Relaxed surfaces of GeTi2O6 (Pbcn)

Miller indices refer to the conventional cell with roughly a = 13.4 Å, b = 5.5 Å, c = 4.9 Å. A slab's termination, or an adsorbate's site, needn't be the most stable one. Unless it was free, the lattice is the bulk crystal's, which may come from another functional.

A (110) slab (12 Ge, 72 O and 24 Ti atoms), relaxed in r2SCAN:
108
Lattice="4.8603 0 0 0 14.4971 0 0 0 29.4322" pbc="T T F"
O 4.815 6.334 7.32
O 2.475 13.583 7.32
O 2.038 1.745 7.962
O 0.393 8.994 7.962
O 2.587 4.55 8.053
O 4.704 11.799 8.053
Ti 3.319 0.521 8.181
Ti 3.971 7.77 8.181
Ge 1.267 5.682 8.292
Ge 1.163 12.93 8.292
O 2.167 7.175 8.576
O 0.263 14.423 8.576
O 4.386 2.335 8.918
O 2.905 9.584 8.918
Ti 3.515 3.917 9.52
Ti 3.776 11.166 9.52
Ti 1.087 1.571 9.555
O 0.336 4.897 9.567
Ti 1.343 8.819 9.555
O 2.094 12.146 9.567
O 2.755 0.261 9.882
O 4.535 7.509 9.882
O 2.009 3.018 10.325
O 0.422 10.266 10.325
O 2.801 5.409 10.694
O 4.489 12.658 10.694
O 0.343 0.72 11.23
O 2.087 7.969 11.23
Ti 1.195 4.475 11.443
Ge 3.616 6.917 11.429
Ti 1.235 11.723 11.443
Ge 3.675 14.165 11.429
O 4.46 3.448 11.493
O 2.831 10.697 11.493
O 0.341 6.092 12.023
O 2.089 13.34 12.023
O 2.806 1.159 12.374
O 4.484 8.408 12.374
Ge 1.218 0.334 12.943
O 2.067 3.783 12.928
Ge 1.212 7.582 12.943
O 0.363 11.031 12.928
Ti 3.721 2.702 13.041
Ti 3.57 9.951 13.041
O 2.783 6.537 13.126
O 4.508 13.785 13.126
O 0.448 1.851 13.667
O 1.982 9.1 13.667
O 4.509 4.266 14.093
O 2.781 11.515 14.093
O 0.445 6.94 14.523
O 1.985 14.188 14.523
Ti 3.73 5.873 14.667
Ti 3.561 13.122 14.667
Ti 1.299 3.409 14.765
Ti 1.131 10.658 14.765
O 2.875 2.343 14.909
O 4.415 9.591 14.909
O 2.079 5.016 15.339
O 0.351 12.264 15.339
O 4.412 0.183 15.765
O 2.878 7.431 15.765
O 0.353 2.746 16.306
O 2.078 9.994 16.306
Ti 1.291 6.58 16.392
Ti 1.14 13.829 16.392
Ge 3.642 1.7 16.489
O 4.497 5.499 16.505
Ge 3.649 8.949 16.489
O 2.793 12.748 16.505
O 2.054 0.874 17.059
O 0.376 8.123 17.059
O 2.771 3.191 17.41
O 4.519 10.439 17.41
O 2.03 5.834 17.939
O 0.401 13.083 17.939
Ge 1.185 2.366 18.003
Ti 3.625 4.807 17.989
Ge 1.245 9.614 18.003
Ti 3.665 12.056 17.989
O 4.517 1.313 18.202
O 2.773 8.562 18.202
O 0.371 3.873 18.738
O 2.059 11.121 18.738
O 4.439 6.265 19.107
O 2.852 13.513 19.107
O 2.105 1.773 19.55
O 0.325 9.022 19.55
Ti 3.773 0.463 19.877
O 2.766 4.385 19.865
Ti 1.084 5.365 19.912
Ti 3.517 7.712 19.877
O 4.524 11.634 19.865
Ti 1.346 12.614 19.912
O 1.956 6.947 20.514
O 0.474 14.196 20.514
O 4.597 2.108 20.856
O 2.693 9.356 20.856
Ge 3.697 3.6 21.14
Ge 3.593 10.849 21.14
Ti 1.541 1.513 21.251
Ti 0.889 8.761 21.251
O 0.157 4.732 21.379
O 2.274 11.981 21.379
O 2.823 0.289 21.47
O 4.468 7.537 21.47
O 2.385 2.948 22.112
O 0.045 10.197 22.112

A (010) slab (8 Ge, 48 O and 16 Ti atoms), relaxed in r2SCAN:
72
Lattice="4.8603 0 0 0 13.4419 0 0 0 27.0625" pbc="T T F"
O 2.523 0.981 7.293
O 4.767 12.461 7.293
Ge 1.215 0 7.923
Ti 3.343 1.993 8.649
Ti 3.947 11.449 8.649
O 0.289 1.259 8.77
O 2.141 12.182 8.77
O 2.041 3.193 8.893
O 0.389 10.249 8.893
O 4.382 3.381 9.994
O 2.536 5.76 10.036
O 4.754 7.681 10.036
O 2.909 10.061 9.994
O 2.757 1.096 10.109
O 4.533 12.346 10.109
Ti 1.083 2.428 10.297
Ti 1.347 11.014 10.297
Ge 1.215 6.721 10.696
Ti 3.487 4.635 11.147
Ti 3.804 8.807 11.147
Ge 3.645 0 11.374
O 0.327 1.032 11.551
O 1.991 3.491 11.566
O 0.297 5.513 11.57
O 2.133 7.929 11.57
O 0.439 9.951 11.566
O 2.103 12.41 11.551
O 2.767 1.012 12.759
O 4.428 3.473 12.786
O 2.79 5.574 12.824
O 4.5 7.868 12.824
O 2.862 9.969 12.786
O 4.523 12.429 12.759
Ge 1.215 0 12.987
Ti 1.206 4.445 13.153
Ti 1.224 8.997 13.153
Ti 3.636 2.276 13.909
Ti 3.654 11.166 13.909
Ge 3.645 6.721 14.075
O 0.36 1.147 14.239
O 2.07 12.295 14.239
O 1.998 3.248 14.277
O 0.337 5.709 14.304
O 2.093 7.733 14.304
O 0.432 10.194 14.277
O 2.728 1.208 15.493
O 4.421 3.23 15.497
O 2.757 5.689 15.511
O 4.533 7.753 15.511
O 2.869 10.212 15.497
O 4.563 12.234 15.493
Ge 1.215 6.721 15.688
Ti 1.056 2.086 15.916
Ti 1.374 11.356 15.916
Ge 3.645 0 16.367
Ti 3.513 4.293 16.765
Ti 3.778 9.149 16.765
O 0.106 0.96 17.026
O 0.327 5.625 16.954
O 2.103 7.817 16.954
O 2.324 12.481 17.026
O 1.952 3.34 17.069
O 0.478 10.102 17.069
O 4.471 3.528 18.17
O 2.819 9.914 18.17
O 2.719 5.462 18.293
O 4.572 7.98 18.293
Ti 0.913 4.728 18.414
Ti 1.517 8.714 18.414
Ge 3.645 6.721 19.14
O 0.093 5.74 19.77
O 2.337 7.702 19.77

A (210) slab (12 Ge, 72 O and 24 Ti atoms), relaxed in r2SCAN:
108
Lattice="4.8603 0 0 0 17.2805 0 0 0 27.3835" pbc="T T F"
O 0.713 2.744 7.27
O 2.05 10.834 7.589
O 4.519 17.057 7.649
O 1.506 5.724 7.75
O 2.579 8.15 7.756
Ti 0.755 1.107 8.115
Ge 1.393 4.078 8.205
Ti 3.371 9.629 8.177
O 2.974 3.34 8.506
O 4.36 11.757 8.47
O 0.027 14.492 8.518
O 0.286 9.158 8.65
Ti 1.135 7.289 8.771
O 2.202 0.398 8.971
Ge 3.631 13.296 9.046
Ti 1.095 10.955 9.07
O 2.623 14.994 9.177
Ti 3.788 16.458 9.245
O 4.443 6.585 9.37
O 1.962 12.726 9.509
O 4.714 1.292 9.739
O 0.506 3.948 9.758
O 2.7 9.952 9.887
Ti 3.677 3.054 10.137
Ge 1.118 14.401 10.073
O 2.035 7.276 10.443
O 0.449 16.132 10.352
O 4.437 13.434 10.68
O 2.896 4.738 10.753
Ti 1.397 0.543 10.959
O 2.145 2.277 10.993
Ge 3.66 6.43 10.97
O 0.31 10.736 11.122
O 2.948 16.891 11.294
O 4.496 8.105 11.472
Ti 1.263 4.103 11.635
Ti 3.623 9.79 11.555
O 0.394 5.759 11.806
O 1.936 14.255 11.756
O 4.56 3.065 12.019
O 2.749 11.573 12.114
Ge 1.243 7.466 12.255
Ti 3.496 13.244 12.325
O 1.974 9.135 12.441
O 0.384 0.4 12.569
O 2.821 6.542 12.697
O 4.378 15.105 12.828
Ti 1.105 10.88 12.908
Ge 3.637 16.765 13.023
O 0.316 12.659 13.132
O 2.133 3.806 13.27
O 2.815 1.152 13.53
O 4.387 9.972 13.45
Ti 1.075 14.42 13.636
Ti 3.785 2.86 13.748
O 0.473 7.308 13.933
O 2.045 16.129 13.854
O 2.728 13.475 14.114
O 4.544 4.621 14.252
Ge 1.223 0.516 14.361
Ti 3.755 6.4 14.476
O 0.482 2.175 14.555
O 2.039 10.738 14.687
O 4.476 16.88 14.815
O 2.886 8.146 14.942
Ti 1.365 4.037 15.058
Ge 3.617 9.815 15.129
O 2.112 5.707 15.27
O 0.3 14.215 15.364
O 2.924 3.026 15.627
O 4.466 11.521 15.577
Ti 3.598 13.178 15.749
Ti 1.237 7.49 15.829
O 0.365 9.176 15.911
O 1.912 0.389 16.09
O 4.55 6.545 16.261
Ge 1.2 10.85 16.413
O 2.716 15.004 16.391
Ti 3.463 16.737 16.425
O 1.964 12.543 16.63
O 0.423 3.846 16.704
O 2.825 10.005 16.941
O 4.411 1.149 17.031
Ti 1.183 14.226 17.246
Ge 3.742 2.879 17.311
O 2.16 7.328 17.496
O 4.355 13.333 17.625
O 0.146 15.989 17.645
O 2.899 4.554 17.875
O 0.417 10.695 18.014
Ti 1.072 0.823 18.139
O 2.238 2.286 18.206
Ge 1.23 3.984 18.337
Ti 3.766 6.325 18.314
O 2.659 16.883 18.412
Ti 3.726 9.991 18.613
O 4.574 8.123 18.734
O 4.834 2.789 18.865
O 0.5 5.524 18.913
O 1.887 13.941 18.877
Ti 1.489 7.652 19.207
Ge 3.467 13.202 19.178
Ti 4.105 16.173 19.269
O 2.281 9.131 19.628
O 3.355 11.556 19.633
O 0.342 0.224 19.735
O 2.81 6.447 19.795
O 4.147 14.537 20.114

A (311) slab (16 Ge, 96 O and 32 Ti atoms), relaxed in r2SCAN:
144
Lattice="7.2873 0 0 2.4374 17.2834 0 0 0 25.6982" pbc="T T F"
O 1.845 10.523 7.414
O 5.818 4.757 7.508
O 5.119 16.152 7.558
O 3.685 1.255 7.811
O 3.11 3.95 7.832
O 6.832 7.109 7.814
O 6.353 9.711 7.842
O 2.904 12.873 7.751
O 2.412 15.568 7.917
O 7.45 12.581 8.288
O 0.97 0.877 8.414
Ti 2.389 2.346 8.41
O 0.538 3.359 8.42
Ti 7.272 5.464 8.447
O 4.202 6.809 8.356
Ge 5.54 8.206 8.415
Ti 3.277 11.212 8.388
Ti 8.933 14.037 8.421
O 3.859 9.159 8.504
Ti 7.745 10.638 8.538
O 7.155 15.074 8.544
Ge 6.528 16.878 8.474
Ti 4.448 4.826 8.64
Ge 3.793 16.353 8.749
Ti 6.75 1.981 9.014
Ti 5.973 13.628 9.048
Ge 2.745 7.779 9.065
O 5.667 0.301 9.182
O 1.784 6.178 9.205
O 5.012 11.959 9.221
O 1.249 8.795 9.399
O 5.161 3.063 9.486
O 4.367 14.598 9.551
O 2.217 11.251 9.834
O 6.268 5.468 9.938
O 5.415 16.969 9.92
O 5.882 8.217 10.195
O 2.581 2.463 10.261
O 9.128 13.981 10.299
O 6.975 10.582 10.484
O 2.913 16.346 10.523
O 3.666 4.838 10.588
O 7.216 1.779 10.755
O 3.205 7.524 10.808
O 6.52 13.389 10.78
Ti 4.341 3.075 11.143
Ge 2.27 5.888 11.125
Ti 7.672 8.802 11.101
Ti 5.569 11.585 11.091
Ti 6.278 0.032 11.17
Ge 3.491 14.58 11.184
O 1.018 4.492 11.308
O 4.3 10.219 11.289
O 7.491 15.894 11.357
O 4.623 1.171 11.517
O 7.939 6.917 11.514
O 3.862 12.774 11.516
Ge 6.701 5.495 11.731
Ti 4.748 8.389 11.704
Ti 2.632 11.366 11.707
Ti 5.778 17.048 11.723
Ti 1.434 2.681 11.787
Ge 7.947 14.148 11.757
O 5.781 3.869 12.119
O 1.723 9.639 12.061
O 4.882 15.327 12.131
O 1.907 0.797 12.344
O 5.281 6.53 12.295
O 8.397 12.341 12.325
O 6.356 8.927 12.633
O 2.251 14.701 12.63
O 3.022 3.173 12.725
O 2.657 5.932 12.974
O 6.61 0.179 13.065
O 5.865 11.688 13.068
O 0.398 2.575 13.403
O 3.772 8.309 13.355
O 7.007 14.048 13.374
O 7.185 5.236 13.58
O 3.235 11.062 13.567
O 6.393 16.75 13.637
Ti 4.245 6.425 13.911
Ge 7.456 12.241 13.941
Ti 0.931 0.717 13.995
Ge 6.265 3.611 13.967
Ti 2.339 9.341 13.975
Ti 5.484 15.023 13.991
O 5.028 2.189 14.184
O 8.343 7.934 14.181
O 4.254 13.615 14.182
O 7.913 10.495 14.342
O 4.661 4.614 14.39
O 3.816 16.17 14.41
Ti 6.688 9.073 14.528
Ge 4.625 11.809 14.514
Ti 5.294 0.304 14.597
Ge 3.409 3.217 14.573
Ti 1.338 6.03 14.555
Ti 2.548 14.804 14.607
O 2.474 1.581 14.89
O 5.751 7.326 14.943
O 8.884 13 14.919
O 2.013 4.267 15.111
O 5.203 10.043 15.175
O 8.429 15.807 15.214
O 3.098 6.643 15.437
O 6.276 12.408 15.399
O 7.084 0.888 15.503
O 6.698 3.637 15.761
O 2.701 9.42 15.778
O 5.899 15.139 15.864
O 3.75 11.791 16.147
O 7.806 6.043 16.213
O 4.43 0.311 16.299
O 3.895 2.928 16.494
O 7.299 8.805 16.516
O 3.104 14.43 16.477
Ge 2.934 1.327 16.634
Ti 6.216 7.124 16.684
Ti 2.143 12.761 16.65
Ge 4.324 10.036 16.95
Ti 1.231 4.279 17.058
Ge 1.589 9.511 17.224
O 8.249 11.315 17.154
Ti 7.659 15.751 17.16
O 4.258 17.23 17.194
Ge 0.139 0.9 17.283
O 1.477 2.297 17.342
Ti 5.695 3.642 17.251
O 5.141 5.747 17.278
Ti 3.29 6.76 17.288
O 4.709 8.228 17.285
Ti 6.471 12.352 17.277
Ti 4.84 15.177 17.31
O 7.954 13.808 17.411
O 5.705 10.821 17.781
O 6.134 1.997 17.884
O 2.569 5.155 17.866
O 1.994 7.851 17.888
O 5.212 13.517 17.947
O 9.051 16.678 17.856
O 2.998 10.237 18.14
O 7.148 4.349 18.19
O 6.271 15.867 18.285

A (211) slab (16 Ge, 96 O and 32 Ti atoms), relaxed in r2SCAN:
144
Lattice="7.2873 0 0 -0.8042 15.269 0 0 0 28.5595" pbc="T T F"
O 5.808 14.818 7.271
O 4.593 1.399 7.702
O 3.14 13.79 7.925
O 2.059 0.862 8.229
O 3.686 11.064 8.301
Ti -0.066 14.909 8.343
Ge 3.198 2.191 8.38
O 2.23 3.621 8.35
Ti 4.352 15.037 8.425
O 2.66 8.671 8.519
O 0.512 13.135 8.484
Ti 2.435 12.268 8.715
O -0.034 8.211 9.008
O 1.001 10.801 9.027
O 0.438 5.56 9.248
Ge 4.07 9.537 9.26
O 6.717 3.141 9.379
Ti -0.582 11.845 9.442
O 6.928 0.309 9.64
O 5.223 13.147 9.617
O 4.709 7.79 9.664
Ge 1.366 9.099 9.693
Ti 1.07 4.011 9.818
Ti 6.468 6.827 9.788
O 5.655 10.347 9.784
O 5.043 5.306 9.952
O 3.894 2.4 10.065
O 3.555 15.134 10.321
Ti 3.516 6.455 10.474
O 2.607 12.697 10.512
Ti 5.549 3.553 10.614
O 3.003 9.915 10.693
O 1.471 1.974 10.845
O 1.924 7.535 10.778
O 2.557 4.899 10.928
Ge 3.068 0.985 10.967
O 0.993 14.853 11.119
O -0.066 12.089 11.154
Ti 4.389 13.434 11.203
Ge 0.183 0.721 11.343
O 0.483 9.43 11.434
O -0.182 4.281 11.593
O 6.681 7.072 11.636
O 6.056 1.842 11.726
Ti 6.322 10.52 12.005
O 4.66 11.678 11.975
Ti 1.461 13.205 12.003
O 5.771 14.458 12.074
O 4.067 6.576 12.209
O 5.051 9.138 12.324
Ge 1.069 7.823 12.406
O 4.517 3.776 12.472
Ti 3.343 10.266 12.472
O 3.471 1.344 12.647
O 3.024 13.886 12.805
Ti 3.112 4.867 12.867
O 1.932 11.475 12.902
O 1.422 6.104 13.038
Ge 5.501 7.501 13.044
O 2.453 8.736 13.186
O 0.724 0.804 13.251
O 1.838 3.552 13.288
Ti 0.154 4.729 13.339
Ti 5.217 2.131 13.392
O 0.423 13.432 13.595
O 6.657 10.999 13.73
O -0.184 8.214 13.79
O 5.957 5.838 13.904
Ti 2.161 1.807 13.982
Ge 6.274 14.563 13.953
O 5.476 0.356 14.154
O 6.566 3.14 14.153
O 3.963 10.411 14.406
O 5.053 13.195 14.405
Ti 1.08 11.744 14.577
Ge 3.451 14.257 14.606
O 4.572 7.713 14.655
O 3.872 2.552 14.83
O 3.425 5.337 14.77
O 2.819 0.119 14.964
Ti 3.088 8.823 15.221
Ti 5.312 11.421 15.168
O 1.403 9.999 15.272
O 2.518 12.747 15.309
O 0.789 4.815 15.374
Ge 5.028 6.05 15.515
O 1.82 7.447 15.522
O 1.31 2.076 15.657
Ti 0.13 8.684 15.693
O -0.586 14.934 15.755
O -0.23 12.207 15.913
Ti -0.101 3.285 16.087
O 6.011 9.775 16.087
O 5.478 4.413 16.236
Ge 2.173 5.729 16.154
O 6.462 6.975 16.35
O 3.954 14.363 16.486
Ti 1.78 0.346 16.557
O 5.869 1.873 16.584
Ti 4.207 3.032 16.555
O 4.473 11.71 16.834
O 3.847 6.479 16.924
O 3.424 9.27 16.967
O 2.759 4.121 17.126
Ge 3.059 12.831 17.217
Ti 6.139 0.117 17.356
O 3.308 1.462 17.406
O 1.444 13.967 17.441
O 0.685 8.652 17.632
Ge 0.173 12.567 17.592
O 1.77 11.577 17.715
O 1.318 6.016 17.782
O 0.239 3.636 17.866
Ti 4.979 9.998 17.946
O 0.635 0.854 18.047
Ti -0.275 7.097 18.086
O 6.17 13.686 18.239
O 6.635 11.151 18.495
O 5.486 8.245 18.607
Ti 2.172 9.54 18.742
O 4.874 3.204 18.775
Ti 4.061 6.725 18.772
O 5.306 0.404 18.943
Ge 1.876 4.453 18.867
O 5.82 5.762 18.895
O 3.601 13.242 18.919
Ti 3.824 1.706 19.118
O 3.812 10.41 19.181
Ge 6.459 4.014 19.299
O 2.804 7.991 19.311
O 2.241 2.75 19.533
O 3.275 5.34 19.551
Ti 0.806 1.283 19.844
O 0.582 4.88 20.041
O 2.73 0.416 20.076
Ti 5.373 13.783 20.135
O 1.011 9.93 20.209
Ge 0.043 11.361 20.179
Ti 2.503 13.911 20.216
O 6.843 2.488 20.258
O 1.183 12.689 20.331
O -0.703 15.03 20.635
O 5.936 12.152 20.858
O 3.917 14.003 21.289

A (310) slab (12 Ge, 72 O and 24 Ti atoms), relaxed in r2SCAN:
108
Lattice="4.8603 0 0 0 21.1194 0 0 0 24.333" pbc="T T F"
O 1.482 0.098 6.998
O 0.934 3.707 7.049
O 1.463 7.363 7.042
O 0.948 10.658 6.998
O 1.496 14.267 7.049
O 0.967 17.923 7.042
Ti 1.06 1.896 7.65
Ti 1.314 5.489 7.627
Ge 1.014 8.991 7.646
Ti 1.37 12.455 7.65
Ti 1.116 16.049 7.627
Ge 1.416 19.551 7.646
O 4.229 8.541 8.103
O 3.061 19.101 8.103
O 4.336 1.472 8.244
O 2.937 5.053 8.166
O 2.954 12.032 8.244
O 4.354 15.613 8.166
O 2.018 2.274 9.23
O 0.423 5.773 9.212
O 1.903 9.328 9.182
O 0.412 12.833 9.23
O 2.007 16.333 9.212
O 0.527 19.888 9.182
Ti 3.557 8.562 9.754
Ti 3.734 19.122 9.754
Ge 3.633 1.541 9.926
Ti 3.595 4.991 9.901
Ge 3.657 12.1 9.926
Ti 3.696 15.551 9.901
O 4.393 10.416 10.027
O 2.898 20.976 10.027
O 4.474 3.293 10.075
O 2.779 6.843 10.085
O 2.817 13.853 10.075
O 4.511 17.403 10.085
O 0.373 1.065 10.832
O 2 4.476 10.818
O 0.333 8.066 10.784
O 2.058 11.625 10.832
O 0.43 15.036 10.818
O 2.097 18.626 10.784
Ge 1.192 2.828 10.984
Ti 1.173 6.426 11.029
Ti 1.113 9.946 11.034
Ge 1.239 13.387 10.984
Ti 1.257 16.986 11.029
Ti 1.317 20.506 11.034
O 2.785 2.009 11.593
O 2.742 9.097 11.634
O 4.505 12.569 11.593
O 4.548 19.656 11.634
O 4.432 5.541 11.673
O 2.859 16.101 11.673
O 0.429 3.014 12.66
O 2.075 6.546 12.74
O 0.312 10.019 12.699
O 2.001 13.574 12.66
O 0.355 17.106 12.74
O 2.118 20.578 12.699
Ti 3.687 2.129 13.304
Ge 3.669 5.728 13.348
Ti 3.543 9.169 13.299
Ti 3.603 12.689 13.304
Ge 3.622 16.288 13.348
Ti 3.747 19.729 13.299
O 4.527 0.489 13.549
O 2.86 4.079 13.515
O 4.488 7.49 13.5
O 2.763 11.049 13.549
O 4.43 14.639 13.515
O 2.803 18.05 13.5
O 2.081 1.712 14.248
O 0.349 12.272 14.248
O 0.386 5.262 14.258
O 1.962 8.699 14.306
O 2.044 15.822 14.258
O 0.468 19.259 14.306
Ti 1.265 3.564 14.432
Ge 1.227 7.015 14.407
Ti 1.165 14.124 14.432
Ge 1.203 17.574 14.407
Ti 1.126 10.553 14.579
Ti 1.304 21.113 14.579
O 4.437 2.782 15.121
O 2.842 6.282 15.103
O 2.853 13.342 15.121
O 4.448 16.841 15.103
O 4.333 9.787 15.151
O 2.957 20.347 15.151
O 0.524 7.083 16.089
O 1.906 17.643 16.089
O 0.631 0.014 16.23
O 1.924 3.502 16.167
O 1.799 10.574 16.23
O 0.507 14.062 16.167
Ti 3.546 3.066 16.706
Ti 3.8 6.66 16.683
Ge 3.444 10.124 16.687
Ti 3.744 13.626 16.706
Ti 3.49 17.219 16.683
Ge 3.846 20.684 16.687
O 3.397 1.192 17.291
O 3.926 4.848 17.284
O 3.378 8.457 17.335
O 3.893 11.752 17.291
O 3.364 15.408 17.284
O 3.912 19.017 17.335
